Relaxed surfaces of GeMn8 (I4/mmm)

Miller indices refer to the conventional cell with roughly a = 8.0 Å, c = 3.6 Å. A slab's termination, or an adsorbate's site, needn't be the most stable one. Unless it was free, the lattice is the bulk crystal's, which may come from another functional.

A (301) slab with H added as an adsorbate (10 Ge, 1 H and 80 Mn atoms, net moment 0.6 μB), relaxed in RPBE with the first 54 atoms held:
91
Lattice="7.7809 0 0 -0.2644 13.4277 0 0 0 22.7802" pbc="T T F"
Ge 4.946 2.991 5.614
Ge 0.923 9.704 5.614
Mn 0.989 5.191 5.779
Mn 4.748 11.905 5.779
Mn 6.23 0.746 5.911
Mn 3.668 0.766 5.893
Mn 1.135 0.871 5.898
Mn 7.489 2.985 5.894
Mn 2.426 3.109 5.933
Mn 6.174 5.211 5.903
Mn 3.673 5.311 5.903
Mn 2.207 7.46 5.911
Mn 7.427 7.48 5.893
Mn 4.893 7.585 5.898
Mn 3.466 9.699 5.894
Mn 6.184 9.822 5.933
Mn 2.151 11.925 5.903
Mn 7.432 12.024 5.903
Mn 5.158 1.514 8.043
Mn 1.184 3.748 8.017
Mn 3.834 3.736 8.012
Mn 6.338 3.732 8.003
Mn 2.472 5.934 8.013
Mn 5.05 5.972 8.012
Mn 7.643 5.973 7.973
Mn 1.135 8.227 8.043
Mn -0.189 10.45 8.012
Mn 2.316 10.446 8.003
Mn 4.942 10.462 8.017
Mn 6.23 12.648 8.013
Mn 1.028 12.686 8.012
Mn 3.62 12.687 7.973
Ge 2.543 1.51 8.108
Mn 7.695 1.515 8.05
Mn 3.672 8.229 8.05
Ge 6.301 8.224 8.108
Ge 0 0 10.14
Mn 5.154 0.016 10.099
Mn 2.507 4.441 10.093
Mn 7.691 4.447 10.106
Mn 5.094 4.467 10.118
Mn 1.132 6.73 10.099
Ge 3.758 6.714 10.14
Mn 1.072 11.181 10.118
Mn 3.668 11.161 10.106
Mn 6.265 11.155 10.093
Mn 6.445 2.247 10.163
Mn 1.251 2.273 10.187
Mn 3.848 2.267 10.174
Mn 6.385 6.698 10.182
Mn -0.174 8.981 10.174
Mn 2.422 8.961 10.163
Mn 5.01 8.987 10.187
Mn 2.362 13.412 10.182
Ge 1.219 5.203 12.169
Mn 3.853 5.212 12.241
Mn 6.398 5.198 12.233
Mn -0.182 11.91 12.229
Mn 2.353 11.909 12.236
Ge 4.97 11.919 12.172
Mn 3.89 0.74 12.304
Mn 6.484 0.744 12.267
Mn 1.28 0.776 12.27
Mn 2.562 2.964 12.27
Mn 5.194 2.984 12.27
Mn 7.717 2.978 12.284
Mn -0.128 7.448 12.309
Mn 2.476 7.458 12.264
Mn 5.051 7.499 12.264
Mn 1.178 9.686 12.279
Mn 3.684 9.694 12.266
Mn 6.332 9.681 12.264
Mn 5.091 10.316 14.349
Mn 0.076 1.403 14.377
Mn 5.34 1.479 14.382
Mn 1.298 3.621 14.371
Mn 4.011 3.716 14.383
Mn 0.077 5.895 14.375
Mn 2.614 5.866 14.36
Mn 5.307 5.97 14.355
Mn 3.847 8.111 14.37
Mn 1.336 8.204 14.383
Mn 0.026 10.433 14.386
Mn 6.377 12.55 14.376
Mn 1.278 12.679 14.369
Mn 3.836 12.658 14.381
Mn 2.741 1.519 14.496
Mn 6.539 8.218 14.5
Ge 6.548 3.704 14.601
Ge 2.567 10.43 14.658
H 1.306 5.092 15.434

A (301) slab with H added as an adsorbate (10 Ge, 1 H and 80 Mn atoms, net moment 0.5 μB), relaxed in RPBE with the first 54 atoms held:
91
Lattice="7.7809 0 0 -0.2644 13.4277 0 0 0 22.7802" pbc="T T F"
Ge 4.946 2.991 5.614
Ge 0.923 9.704 5.614
Mn 0.989 5.191 5.779
Mn 4.748 11.905 5.779
Mn 6.23 0.746 5.911
Mn 3.668 0.766 5.893
Mn 1.135 0.871 5.898
Mn 7.489 2.985 5.894
Mn 2.426 3.109 5.933
Mn 6.174 5.211 5.903
Mn 3.673 5.311 5.903
Mn 2.207 7.46 5.911
Mn 7.427 7.48 5.893
Mn 4.893 7.585 5.898
Mn 3.466 9.699 5.894
Mn 6.184 9.822 5.933
Mn 2.151 11.925 5.903
Mn 7.432 12.024 5.903
Mn 5.158 1.514 8.043
Mn 1.184 3.748 8.017
Mn 3.834 3.736 8.012
Mn 6.338 3.732 8.003
Mn 2.472 5.934 8.013
Mn 5.05 5.972 8.012
Mn 7.643 5.973 7.973
Mn 1.135 8.227 8.043
Mn -0.189 10.45 8.012
Mn 2.316 10.446 8.003
Mn 4.942 10.462 8.017
Mn 6.23 12.648 8.013
Mn 1.028 12.686 8.012
Mn 3.62 12.687 7.973
Ge 2.543 1.51 8.108
Mn 7.695 1.515 8.05
Mn 3.672 8.229 8.05
Ge 6.301 8.224 8.108
Ge 0 0 10.14
Mn 5.154 0.016 10.099
Mn 2.507 4.441 10.093
Mn 7.691 4.447 10.106
Mn 5.094 4.467 10.118
Mn 1.132 6.73 10.099
Ge 3.758 6.714 10.14
Mn 1.072 11.181 10.118
Mn 3.668 11.161 10.106
Mn 6.265 11.155 10.093
Mn 6.445 2.247 10.163
Mn 1.251 2.273 10.187
Mn 3.848 2.267 10.174
Mn 6.385 6.698 10.182
Mn -0.174 8.981 10.174
Mn 2.422 8.961 10.163
Mn 5.01 8.987 10.187
Mn 2.362 13.412 10.182
Ge 1.216 5.205 12.178
Mn 3.845 5.197 12.228
Mn 6.335 9.686 12.248
Mn -0.175 11.915 12.231
Mn 2.361 11.908 12.238
Ge 4.974 11.916 12.171
Mn 3.893 0.736 12.301
Mn 6.489 0.741 12.268
Mn 1.282 0.778 12.27
Mn 2.571 2.963 12.26
Mn 5.196 2.973 12.274
Mn 7.704 2.98 12.266
Mn 6.373 5.204 12.252
Mn -0.118 7.455 12.299
Mn 2.476 7.458 12.273
Mn 5.05 7.489 12.27
Mn 1.179 9.693 12.277
Mn 3.691 9.682 12.281
Mn 1.315 3.6 14.345
Mn 5.098 10.328 14.344
Mn 0.074 1.408 14.382
Mn 5.357 1.5 14.374
Mn 4.019 3.723 14.377
Mn 2.604 5.844 14.373
Mn 0.08 5.961 14.408
Mn 5.282 5.981 14.388
Mn 3.841 8.147 14.384
Mn 1.343 8.223 14.383
Mn 0.03 10.445 14.378
Mn 6.381 12.563 14.381
Mn 1.284 12.685 14.37
Mn 3.846 12.668 14.381
Mn 2.757 1.522 14.495
Mn 6.525 8.241 14.457
Ge 6.566 3.738 14.64
Ge 2.573 10.445 14.66
H 3.92 6.59 15.41

A (301) slab with H added as an adsorbate (10 Ge, 1 H and 80 Mn atoms, net moment 0.7 μB), relaxed in RPBE with the first 54 atoms held:
91
Lattice="7.7809 0 0 -0.2644 13.4277 0 0 0 22.7802" pbc="T T F"
Ge 4.946 2.991 5.614
Ge 0.923 9.704 5.614
Mn 0.989 5.191 5.779
Mn 4.748 11.905 5.779
Mn 6.23 0.746 5.911
Mn 3.668 0.766 5.893
Mn 1.135 0.871 5.898
Mn 7.489 2.985 5.894
Mn 2.426 3.109 5.933
Mn 6.174 5.211 5.903
Mn 3.673 5.311 5.903
Mn 2.207 7.46 5.911
Mn 7.427 7.48 5.893
Mn 4.893 7.585 5.898
Mn 3.466 9.699 5.894
Mn 6.184 9.822 5.933
Mn 2.151 11.925 5.903
Mn 7.432 12.024 5.903
Mn 5.158 1.514 8.043
Mn 1.184 3.748 8.017
Mn 3.834 3.736 8.012
Mn 6.338 3.732 8.003
Mn 2.472 5.934 8.013
Mn 5.05 5.972 8.012
Mn 7.643 5.973 7.973
Mn 1.135 8.227 8.043
Mn -0.189 10.45 8.012
Mn 2.316 10.446 8.003
Mn 4.942 10.462 8.017
Mn 6.23 12.648 8.013
Mn 1.028 12.686 8.012
Mn 3.62 12.687 7.973
Ge 2.543 1.51 8.108
Mn 7.695 1.515 8.05
Mn 3.672 8.229 8.05
Ge 6.301 8.224 8.108
Ge 0 0 10.14
Mn 5.154 0.016 10.099
Mn 2.507 4.441 10.093
Mn 7.691 4.447 10.106
Mn 5.094 4.467 10.118
Mn 1.132 6.73 10.099
Ge 3.758 6.714 10.14
Mn 1.072 11.181 10.118
Mn 3.668 11.161 10.106
Mn 6.265 11.155 10.093
Mn 6.445 2.247 10.163
Mn 1.251 2.273 10.187
Mn 3.848 2.267 10.174
Mn 6.385 6.698 10.182
Mn -0.174 8.981 10.174
Mn 2.422 8.961 10.163
Mn 5.01 8.987 10.187
Mn 2.362 13.412 10.182
Ge 1.205 5.202 12.178
Mn 3.836 5.197 12.241
Mn 6.38 5.202 12.245
Mn -0.178 11.906 12.23
Mn 2.358 11.908 12.235
Ge 4.977 11.911 12.177
Mn 3.898 0.735 12.303
Mn 6.487 0.739 12.265
Mn 1.287 0.77 12.274
Mn 2.568 2.962 12.264
Mn 5.197 2.985 12.28
Mn 7.7 2.972 12.27
Mn -0.12 7.449 12.271
Mn 2.474 7.46 12.259
Mn 5.052 7.489 12.272
Mn 1.187 9.682 12.286
Mn 3.695 9.691 12.259
Mn 6.34 9.667 12.273
Mn 1.329 8.19 14.349
Mn 0.079 1.395 14.383
Mn 5.368 1.495 14.375
Mn 1.321 3.599 14.35
Mn 4.029 3.704 14.403
Mn 2.588 5.842 14.384
Mn 5.263 5.949 14.363
Mn 0.048 5.959 14.353
Mn 3.825 8.106 14.381
Mn 5.088 10.291 14.37
Mn 0.015 10.413 14.389
Mn 6.374 12.544 14.382
Mn 3.839 12.647 14.384
Mn 1.277 12.663 14.372
Mn 2.763 1.503 14.491
Mn 6.538 8.188 14.459
Ge 6.584 3.729 14.653
Ge 2.557 10.411 14.664
H 0.017 7.322 15.467

A (301) slab with N added as an adsorbate (10 Ge, 80 Mn and 1 N atoms, net moment 0.1 μB), relaxed in RPBE with the first 54 atoms held:
91
Lattice="7.7809 0 0 -0.2644 13.4277 0 0 0 22.7802" pbc="T T F"
Ge 4.946 2.991 5.614
Ge 0.923 9.704 5.614
Mn 0.989 5.191 5.779
Mn 4.748 11.905 5.779
Mn 6.23 0.746 5.911
Mn 3.668 0.766 5.893
Mn 1.135 0.871 5.898
Mn 7.489 2.985 5.894
Mn 2.426 3.109 5.933
Mn 6.174 5.211 5.903
Mn 3.673 5.311 5.903
Mn 2.207 7.46 5.911
Mn 7.427 7.48 5.893
Mn 4.893 7.585 5.898
Mn 3.466 9.699 5.894
Mn 6.184 9.822 5.933
Mn 2.151 11.925 5.903
Mn 7.432 12.024 5.903
Mn 5.158 1.514 8.043
Mn 1.184 3.748 8.017
Mn 3.834 3.736 8.012
Mn 6.338 3.732 8.003
Mn 2.472 5.934 8.013
Mn 5.05 5.972 8.012
Mn 7.643 5.973 7.973
Mn 1.135 8.227 8.043
Mn -0.189 10.45 8.012
Mn 2.316 10.446 8.003
Mn 4.942 10.462 8.017
Mn 6.23 12.648 8.013
Mn 1.028 12.686 8.012
Mn 3.62 12.687 7.973
Ge 2.543 1.51 8.108
Mn 7.695 1.515 8.05
Mn 3.672 8.229 8.05
Ge 6.301 8.224 8.108
Ge 0 0 10.14
Mn 5.154 0.016 10.099
Mn 2.507 4.441 10.093
Mn 7.691 4.447 10.106
Mn 5.094 4.467 10.118
Mn 1.132 6.73 10.099
Ge 3.758 6.714 10.14
Mn 1.072 11.181 10.118
Mn 3.668 11.161 10.106
Mn 6.265 11.155 10.093
Mn 6.445 2.247 10.163
Mn 1.251 2.273 10.187
Mn 3.848 2.267 10.174
Mn 6.385 6.698 10.182
Mn -0.174 8.981 10.174
Mn 2.422 8.961 10.163
Mn 5.01 8.987 10.187
Mn 2.362 13.412 10.182
Ge 1.216 5.214 12.173
Mn 3.853 5.204 12.238
Mn 6.404 5.212 12.229
Mn -0.18 11.924 12.228
Mn 2.356 11.907 12.234
Ge 4.981 11.92 12.178
Mn 3.899 0.745 12.307
Mn 1.285 0.781 12.272
Mn 6.489 0.75 12.269
Mn 2.573 2.968 12.267
Mn 5.204 3 12.286
Mn 7.704 2.988 12.272
Mn -0.088 7.48 12.326
Mn 2.481 7.473 12.262
Mn 5.062 7.499 12.26
Mn 1.192 9.692 12.258
Mn 3.698 9.699 12.254
Mn 6.34 9.668 12.285
Mn 1.32 3.62 14.34
Mn 5.251 5.933 14.339
Mn 1.391 8.256 14.328
Mn 0.04 10.436 14.342
Mn 0.09 1.411 14.384
Mn 5.368 1.509 14.377
Mn 4.026 3.717 14.417
Mn 0.015 5.93 14.367
Mn 2.577 5.877 14.377
Mn 3.855 8.117 14.357
Mn 5.116 10.31 14.373
Mn 6.388 12.569 14.385
Mn 1.291 12.682 14.371
Mn 3.85 12.665 14.384
Mn 2.767 1.52 14.499
Mn 6.555 8.199 14.545
Ge 6.584 3.725 14.67
Ge 2.584 10.424 14.65
N 0.246 7.398 15.372

A (301) slab with N added as an adsorbate (10 Ge, 80 Mn and 1 N atoms, net moment 1.1 μB), relaxed in RPBE with the first 54 atoms held:
91
Lattice="7.7809 0 0 -0.2644 13.4277 0 0 0 22.7802" pbc="T T F"
Ge 4.946 2.991 5.614
Ge 0.923 9.704 5.614
Mn 0.989 5.191 5.779
Mn 4.748 11.905 5.779
Mn 6.23 0.746 5.911
Mn 3.668 0.766 5.893
Mn 1.135 0.871 5.898
Mn 7.489 2.985 5.894
Mn 2.426 3.109 5.933
Mn 6.174 5.211 5.903
Mn 3.673 5.311 5.903
Mn 2.207 7.46 5.911
Mn 7.427 7.48 5.893
Mn 4.893 7.585 5.898
Mn 3.466 9.699 5.894
Mn 6.184 9.822 5.933
Mn 2.151 11.925 5.903
Mn 7.432 12.024 5.903
Mn 5.158 1.514 8.043
Mn 1.184 3.748 8.017
Mn 3.834 3.736 8.012
Mn 6.338 3.732 8.003
Mn 2.472 5.934 8.013
Mn 5.05 5.972 8.012
Mn 7.643 5.973 7.973
Mn 1.135 8.227 8.043
Mn -0.189 10.45 8.012
Mn 2.316 10.446 8.003
Mn 4.942 10.462 8.017
Mn 6.23 12.648 8.013
Mn 1.028 12.686 8.012
Mn 3.62 12.687 7.973
Ge 2.543 1.51 8.108
Mn 7.695 1.515 8.05
Mn 3.672 8.229 8.05
Ge 6.301 8.224 8.108
Ge 0 0 10.14
Mn 5.154 0.016 10.099
Mn 2.507 4.441 10.093
Mn 7.691 4.447 10.106
Mn 5.094 4.467 10.118
Mn 1.132 6.73 10.099
Ge 3.758 6.714 10.14
Mn 1.072 11.181 10.118
Mn 3.668 11.161 10.106
Mn 6.265 11.155 10.093
Mn 6.445 2.247 10.163
Mn 1.251 2.273 10.187
Mn 3.848 2.267 10.174
Mn 6.385 6.698 10.182
Mn -0.174 8.981 10.174
Mn 2.422 8.961 10.163
Mn 5.01 8.987 10.187
Mn 2.362 13.412 10.182
Mn 2.576 2.961 12.249
Ge 1.221 5.206 12.171
Mn 6.34 9.699 12.239
Mn -0.171 11.918 12.222
Mn 2.355 11.917 12.242
Ge 4.975 11.922 12.17
Mn 3.902 0.742 12.304
Mn 6.497 0.74 12.262
Mn 1.289 0.779 12.261
Mn 5.203 2.973 12.274
Mn 7.711 2.974 12.264
Mn 3.853 5.21 12.256
Mn 6.373 5.193 12.254
Mn -0.121 7.454 12.281
Mn 2.481 7.462 12.272
Mn 5.053 7.499 12.3
Mn 1.175 9.685 12.272
Mn 3.685 9.692 12.266
Mn 1.337 3.622 14.316
Mn 5.098 10.331 14.338
Mn 0.091 1.413 14.373
Mn 5.39 1.488 14.376
Mn 4.027 3.661 14.408
Mn 2.618 5.848 14.367
Mn 0.108 5.957 14.369
Mn 1.346 8.234 14.352
Mn 6.551 8.261 14.433
Mn 0.038 10.473 14.371
Mn 6.387 12.566 14.374
Mn 1.288 12.694 14.364
Mn 3.854 12.672 14.383
Mn 2.762 1.508 14.48
Mn 5.33 5.995 14.482
Mn 3.852 8.185 14.453
Ge 6.592 3.737 14.614
Ge 2.573 10.461 14.666
N 3.836 6.582 15.418

A (301) slab (10 Ge and 80 Mn atoms), relaxed in RPBE with the first 54 atoms held:
90
Lattice="7.7809 0 0 -0.2644 13.4277 0 0 0 22.7802" pbc="T T F"
Ge 4.946 2.991 5.614
Ge 0.923 9.704 5.614
Mn 0.989 5.191 5.779
Mn 4.748 11.905 5.779
Mn 6.23 0.746 5.911
Mn 3.668 0.766 5.893
Mn 1.135 0.871 5.898
Mn 7.489 2.985 5.894
Mn 2.426 3.109 5.933
Mn 6.174 5.211 5.903
Mn 3.673 5.311 5.903
Mn 2.207 7.46 5.911
Mn 7.427 7.48 5.893
Mn 4.893 7.585 5.898
Mn 3.466 9.699 5.894
Mn 6.184 9.822 5.933
Mn 2.151 11.925 5.903
Mn 7.432 12.024 5.903
Mn 5.158 1.514 8.043
Mn 1.184 3.748 8.017
Mn 3.834 3.736 8.012
Mn 6.338 3.732 8.003
Mn 2.472 5.934 8.013
Mn 5.05 5.972 8.012
Mn 7.643 5.973 7.973
Mn 1.135 8.227 8.043
Mn -0.189 10.45 8.012
Mn 2.316 10.446 8.003
Mn 4.942 10.462 8.017
Mn 6.23 12.648 8.013
Mn 1.028 12.686 8.012
Mn 3.62 12.687 7.973
Ge 2.543 1.51 8.108
Mn 7.695 1.515 8.05
Mn 3.672 8.229 8.05
Ge 6.301 8.224 8.108
Ge 0 0 10.14
Mn 5.154 0.016 10.099
Mn 2.507 4.441 10.093
Mn 7.691 4.447 10.106
Mn 5.094 4.467 10.118
Mn 1.132 6.73 10.099
Ge 3.758 6.714 10.14
Mn 1.072 11.181 10.118
Mn 3.668 11.161 10.106
Mn 6.265 11.155 10.093
Mn 6.445 2.247 10.163
Mn 1.251 2.273 10.187
Mn 3.848 2.267 10.174
Mn 6.385 6.698 10.182
Mn -0.174 8.981 10.174
Mn 2.422 8.961 10.163
Mn 5.01 8.987 10.187
Mn 2.362 13.412 10.182
Ge 1.218 5.203 12.173
Mn 3.849 5.201 12.233
Mn 6.385 5.197 12.236
Mn -0.178 11.915 12.229
Mn 2.358 11.913 12.236
Ge 4.975 11.917 12.174
Mn 3.897 0.741 12.307
Mn 6.489 0.742 12.269
Mn 1.285 0.781 12.27
Mn 2.574 2.964 12.262
Mn 5.2 2.983 12.28
Mn 7.705 2.981 12.27
Mn -0.125 7.454 12.307
Mn 2.468 7.457 12.266
Mn 5.047 7.494 12.266
Mn 1.178 9.694 12.275
Mn 3.681 9.693 12.272
Mn 6.332 9.679 12.263
Mn 1.337 3.605 14.349
Mn 0.089 1.403 14.38
Mn 5.369 1.501 14.38
Mn 4.05 3.726 14.394
Mn 2.625 5.847 14.388
Mn 0.094 5.949 14.383
Mn 5.312 5.964 14.369
Mn 3.847 8.116 14.378
Mn 1.345 8.217 14.385
Mn 5.095 10.321 14.354
Mn 0.031 10.437 14.377
Mn 6.386 12.555 14.384
Mn 1.289 12.677 14.37
Mn 3.849 12.66 14.386
Mn 2.77 1.518 14.504
Mn 6.532 8.235 14.506
Ge 6.598 3.724 14.669
Ge 2.571 10.435 14.678
